Relaxed surfaces of Ca3ZnO4 (P4/mmm)

Miller indices refer to the conventional cell with roughly a = 3.4 Å, c = 9.3 Å. A slab's termination, or an adsorbate's site, needn't be the most stable one. Unless it was free, the lattice is the bulk crystal's, which may come from another functional.

A (110) slab (24 Ca, 32 O and 8 Zn atoms), relaxed in r2SCAN+rVV10 with the first 16 atoms held:
64
Lattice="4.696 0 0 0 9.2037 0 0 0 31.456" pbc="T T F"
O 0 0 14.554
Ca 2.348 0 14.554
Ca 0 2.415 14.554
O 2.348 2.446 14.554
O 0 4.602 14.554
Zn 2.348 4.602 14.554
Ca 0 6.789 14.554
O 2.348 6.758 14.554
Ca 0 0 16.902
O 2.348 0 16.902
O 0 2.446 16.902
Ca 2.348 2.415 16.902
Zn 0 4.602 16.902
O 2.348 4.602 16.902
O 0 6.758 16.902
Ca 2.348 6.789 16.902
Ca 0 0 7.467
O 2.348 0 7.47
Ca 2.348 2.444 7.507
O 0 2.548 7.528
O 0 6.656 7.528
Ca 2.348 6.76 7.507
Zn 0 4.602 7.892
O 2.348 4.602 7.927
O 0 0 9.783
Ca 2.348 0 9.823
O 2.348 2.336 9.853
Ca 0 2.377 9.873
Zn 2.348 4.602 9.948
Ca 0 6.827 9.873
O 2.348 6.868 9.853
O 0 4.602 10.002
O 2.348 4.602 12.09
Ca 0 0 12.199
O 2.348 0 12.215
O 0 2.423 12.216
Ca 2.348 2.396 12.195
Zn 0 4.602 12.157
O 0 6.78 12.216
Ca 2.348 6.808 12.195
O 0 0 19.241
O 2.348 2.423 19.24
O 2.348 6.78 19.24
Ca 2.348 0 19.257
Ca 0 2.396 19.261
Zn 2.348 4.602 19.299
Ca 0 6.808 19.261
O 0 4.602 19.366
Zn 0 4.602 21.508
O 2.348 4.602 21.454
Ca 0 0 21.633
O 0 2.336 21.603
Ca 2.348 2.377 21.583
Ca 2.348 6.827 21.583
O 0 6.868 21.603
O 2.348 0 21.673
O 0 4.602 23.529
Zn 2.348 4.602 23.564
Ca 0 2.444 23.949
O 2.348 2.548 23.928
O 2.348 6.656 23.928
Ca 0 6.76 23.949
O 0 0 23.986
Ca 2.348 0 23.989
